Relaxed surfaces of TiHf3Sn4Pt4 (P-43m)

Miller indices refer to the conventional cell with roughly a = 6.3 Å. A slab's termination, or an adsorbate's site, needn't be the most stable one. Unless it was free, the lattice is the bulk crystal's, which may come from another functional.

A (111) slab (9 Hf, 12 Pt, 12 Sn and 3 Ti atoms), relaxed in r2SCAN with the first 12 atoms held:
36
Lattice="8.9214 0 0 4.4607 7.7261 0 0 0 24.1053" pbc="T T F"
Sn 0 0 11.142
Sn 4.461 0 11.142
Sn 2.23 3.863 11.142
Sn 6.691 3.863 11.142
Pt 8.921 5.151 12.024
Pt 2.253 1.301 12.062
Pt 6.668 1.301 12.062
Pt 4.461 5.124 12.062
Ti 4.461 2.575 12.963
Hf 8.921 2.575 12.963
Hf 6.691 6.438 12.963
Hf 11.152 6.438 12.963
Sn 4.461 2.575 7.673
Sn 8.921 2.601 7.693
Sn 6.713 6.426 7.693
Sn 11.13 6.426 7.693
Pt 0 0 8.446
Pt 6.71 3.874 8.453
Pt 11.132 3.874 8.453
Pt 8.921 7.704 8.453
Ti 8.921 5.151 9.249
Hf 2.232 1.289 9.277
Hf 6.689 1.289 9.277
Hf 4.461 5.148 9.277
Sn 2.242 1.295 14.785
Sn 6.679 1.295 14.785
Sn 4.461 5.137 14.785
Sn 8.921 5.151 14.779
Pt 4.461 2.575 15.73
Pt 8.921 2.559 15.75
Pt 6.677 6.447 15.75
Pt 11.166 6.447 15.75
Ti 0 0 16.302
Hf 6.692 3.864 16.493
Hf 11.151 3.864 16.493
Hf 8.921 7.725 16.493

A (110) slab (9 Hf, 12 Pt, 12 Sn and 3 Ti atoms), relaxed in r2SCAN:
36
Lattice="6.3084 0 0 0 8.9214 0 0 0 28.4281" pbc="T T F"
Sn 5.952 6.439 7.325
Pt 1.368 8.504 7.646
Hf 3.004 6.555 7.867
Sn 3.183 0.181 9.617
Sn 3.096 4.357 9.662
Ti 0.013 4.633 9.765
Hf 0.012 8.878 9.79
Pt 4.872 2.328 9.864
Pt 4.71 6.711 9.854
Hf 3.256 2.275 11.943
Pt 1.619 0.048 11.993
Sn 0.13 2.285 11.992
Pt 1.623 4.523 11.985
Sn 0.048 6.742 12.015
Hf 3.182 6.757 12.007
Ti 0.053 0.049 14.214
Sn 3.208 0.072 14.214
Pt 4.837 2.248 14.214
Hf 0.061 4.517 14.214
Sn 3.228 4.49 14.214
Pt 4.792 6.771 14.214
Pt 1.619 0.048 16.435
Sn 0.13 2.285 16.436
Pt 1.623 4.523 16.443
Sn 0.048 6.742 16.413
Hf 3.182 6.757 16.421
Hf 3.256 2.275 16.485
Pt 4.872 2.328 18.564
Pt 4.71 6.711 18.574
Hf 0.012 8.878 18.639
Ti 0.013 4.633 18.663
Sn 3.183 0.181 18.811
Sn 3.096 4.357 18.766
Hf 3.004 6.555 20.561
Pt 1.368 8.504 20.783
Sn 5.952 6.439 21.103

A (100) slab (6 Hf, 8 Pt, 8 Sn and 2 Ti atoms), relaxed in r2SCAN with the first 10 atoms held:
24
Lattice="6.3084 0 0 0 6.3084 0 0 0 27.6167" pbc="T T F"
Sn 0 0 12.215
Hf 3.154 0 12.215
Hf 0 3.154 12.215
Sn 3.154 3.154 12.215
Pt 4.748 1.561 13.808
Pt 1.561 4.748 13.808
Ti 0 0 15.369
Sn 3.154 0 15.369
Sn 0 3.154 15.369
Hf 3.154 3.154 15.369
Pt 1.52 4.788 7.882
Sn 3.326 0.148 8.904
Sn 6.16 2.983 8.904
Hf 3.134 3.174 9.118
Ti 0.008 6.3 9.196
Pt 1.573 1.576 10.66
Pt 4.733 4.735 10.66
Pt 1.547 1.547 16.897
Pt 4.761 4.761 16.897
Hf 0.005 3.162 18.447
Hf 3.146 6.303 18.447
Sn 3.016 3.292 18.662
Sn 0.136 6.173 18.692
Pt 4.724 1.584 19.772

A (221) slab (15 Hf, 20 Pt, 20 Sn and 5 Ti atoms), relaxed in r2SCAN with the first 20 atoms held:
60
Lattice="8.9214 0 0 4.4607 13.382 0 0 0 25.5139" pbc="T T F"
Pt 4.461 6.668 11.196
Pt 8.921 6.683 11.153
Sn 4.461 1.487 11.706
Sn 8.921 1.487 11.706
Hf 6.691 8.178 11.706
Hf 11.152 8.178 11.706
Pt 2.253 2.989 12.237
Pt 6.668 2.989 12.237
Ti 4.461 4.461 12.757
Hf 8.921 4.461 12.757
Sn 6.691 11.152 12.757
Sn 11.152 11.152 12.757
Pt 4.461 12.616 13.299
Pt 8.921 12.631 13.256
Hf 2.23 0.743 13.808
Hf 6.691 0.743 13.808
Sn 4.461 7.434 13.808
Sn 8.921 7.434 13.808
Pt 6.668 8.937 14.339
Pt 11.175 8.937 14.339
Sn 4.461 3.138 7.633
Sn 8.921 3.157 7.632
Pt 2.216 4.561 8.182
Pt 6.706 4.561 8.182
Hf 4.461 6.061 8.644
Ti 8.921 5.991 8.725
Sn 6.72 12.699 8.773
Sn 11.123 12.699 8.773
Pt 4.461 0.784 9.119
Pt 8.921 0.786 9.116
Sn 4.461 8.919 9.391
Sn 8.921 8.879 9.414
Hf 2.232 2.278 9.535
Hf 6.689 2.278 9.535
Pt 6.737 10.401 10.167
Pt 11.105 10.401 10.167
Hf 4.461 11.805 10.596
Ti 8.921 11.804 10.585
Sn 2.246 5.23 10.735
Sn 6.676 5.23 10.735
Ti 4.461 10.392 14.811
Sn 2.243 3.756 14.866
Sn 6.678 3.756 14.866
Hf 8.921 10.4 14.85
Pt 4.461 5.23 15.423
Pt 8.921 5.22 15.445
Sn 4.461 0.067 15.871
Sn 8.921 0.06 15.862
Hf 6.683 6.72 15.916
Hf 11.159 6.72 15.916
Pt 2.218 1.517 16.478
Pt 6.703 1.517 16.478
Ti 8.921 2.929 16.679
Hf 4.461 2.984 16.864
Sn 6.678 9.468 17.156
Sn 11.165 9.468 17.156
Pt 4.461 11.162 17.229
Pt 8.921 11.186 17.327
Hf 6.668 12.525 17.763
Hf 11.175 12.525 17.763

A (110) slab (18 Hf, 24 Pt, 24 Sn and 6 Ti atoms), relaxed in r2SCAN:
72
Lattice="8.9214 0 0 0 12.6167 0 0 0 28.4281" pbc="T T F"
Hf 2.242 9.403 7.622
Hf 6.68 9.403 7.622
Pt 0 10.91 7.722
Sn 2.257 12.422 7.706
Sn 6.665 12.422 7.706
Pt 4.461 10.919 7.754
Sn 0 3.25 9.564
Hf 0 0.084 9.733
Ti 4.461 0.064 9.723
Pt 2.257 7.822 9.729
Pt 6.664 7.822 9.729
Pt 2.261 1.574 9.771
Pt 6.661 1.574 9.771
Sn 4.461 3.093 9.772
Hf 0 6.256 9.767
Ti 4.461 6.431 9.929
Sn 0 9.374 9.859
Sn 4.461 9.405 9.869
Hf 2.193 3.209 11.935
Hf 6.728 3.209 11.935
Pt 4.461 4.786 11.941
Sn 2.237 0.029 11.985
Sn 6.684 0.029 11.985
Pt 0 4.806 12.015
Sn 2.213 6.348 12.008
Sn 6.708 6.348 12.008
Hf 2.224 9.494 12
Hf 6.698 9.494 12
Pt 0 11.104 12.017
Pt 4.461 11.083 12.001
Hf 4.461 0.043 14.218
Ti 0 0.064 14.184
Pt 2.202 1.605 14.189
Pt 6.719 1.605 14.189
Sn 0 3.202 14.205
Sn 4.461 3.18 14.182
Ti 0 6.372 14.244
Hf 4.461 6.352 14.21
Pt 2.202 7.913 14.239
Pt 6.719 7.913 14.239
Sn 0 9.511 14.223
Sn 4.461 9.488 14.246
Sn 2.213 0.04 16.42
Sn 6.708 0.04 16.42
Hf 2.224 3.186 16.428
Hf 6.698 3.186 16.428
Pt 0 4.796 16.411
Pt 4.461 4.775 16.428
Sn 2.237 6.338 16.443
Sn 6.684 6.338 16.443
Pt 0 11.114 16.413
Hf 2.193 9.518 16.493
Hf 6.728 9.518 16.493
Pt 4.461 11.095 16.487
Ti 4.461 0.123 18.499
Sn 0 3.066 18.569
Sn 4.461 3.097 18.559
Pt 2.257 1.513 18.699
Pt 6.664 1.513 18.699
Hf 0 6.392 18.695
Ti 4.461 6.373 18.705
Pt 2.261 7.882 18.657
Pt 6.661 7.882 18.657
Sn 4.461 9.401 18.656
Hf 0 12.565 18.661
Sn 0 9.559 18.864
Pt 0 4.602 20.706
Pt 4.461 4.611 20.674
Sn 2.257 6.113 20.722
Sn 6.665 6.113 20.722
Hf 2.242 3.095 20.806
Hf 6.68 3.095 20.806

A (110) slab (18 Hf, 24 Pt, 24 Sn and 6 Ti atoms), relaxed in r2SCAN:
72
Lattice="8.9214 0 0 0 12.6167 0 0 0 28.4281" pbc="T T F"
Hf 2.241 9.413 7.635
Hf 6.68 9.413 7.635
Pt 0 10.916 7.724
Sn 2.256 12.436 7.697
Sn 6.665 12.436 7.697
Pt 4.461 10.928 7.755
Sn 0 3.251 9.558
Hf 0 0.094 9.737
Ti 4.461 0.078 9.731
Sn 4.461 3.157 9.709
Pt 2.253 7.815 9.731
Pt 6.669 7.815 9.731
Pt 2.268 1.579 9.768
Pt 6.653 1.579 9.768
Hf 0 6.249 9.764
Ti 4.461 6.385 9.909
Sn 0 9.375 9.86
Sn 4.461 9.39 9.864
Hf 2.205 3.203 11.933
Hf 6.716 3.203 11.933
Sn 2.237 0.027 11.98
Sn 6.685 0.027 11.98
Pt 0 4.798 12.013
Pt 4.461 4.787 11.958
Sn 2.214 6.34 12.009
Sn 6.707 6.34 12.009
Hf 2.224 9.489 11.999
Hf 6.697 9.489 11.999
Pt 0 11.102 12.017
Pt 4.461 11.08 11.991
Hf 4.461 0.04 14.211
Ti 0 0.059 14.188
Pt 2.203 1.6 14.19
Pt 6.718 1.6 14.19
Sn 0 3.197 14.202
Sn 4.461 3.177 14.187
Hf 4.461 6.348 14.218
Ti 0 6.367 14.24
Pt 2.203 7.908 14.238
Pt 6.718 7.908 14.238
Sn 0 9.506 14.226
Sn 4.461 9.486 14.241
Sn 2.214 0.031 16.419
Sn 6.707 0.031 16.419
Hf 2.224 3.18 16.429
Hf 6.697 3.18 16.429
Pt 0 4.793 16.411
Pt 4.461 4.772 16.437
Sn 2.237 6.335 16.448
Sn 6.685 6.335 16.448
Pt 0 11.106 16.415
Hf 2.205 9.511 16.495
Hf 6.716 9.511 16.495
Pt 4.461 11.095 16.47
Ti 4.461 0.076 18.519
Sn 0 3.067 18.568
Sn 4.461 3.082 18.564
Pt 2.253 1.507 18.697
Pt 6.669 1.507 18.697
Hf 0 6.402 18.691
Ti 4.461 6.386 18.697
Pt 2.268 7.888 18.66
Pt 6.653 7.888 18.66
Sn 4.461 9.466 18.719
Hf 0 12.558 18.664
Sn 0 9.559 18.87
Pt 0 4.608 20.704
Pt 4.461 4.619 20.673
Sn 2.256 6.128 20.731
Sn 6.665 6.128 20.731
Hf 2.241 3.105 20.793
Hf 6.68 3.105 20.793
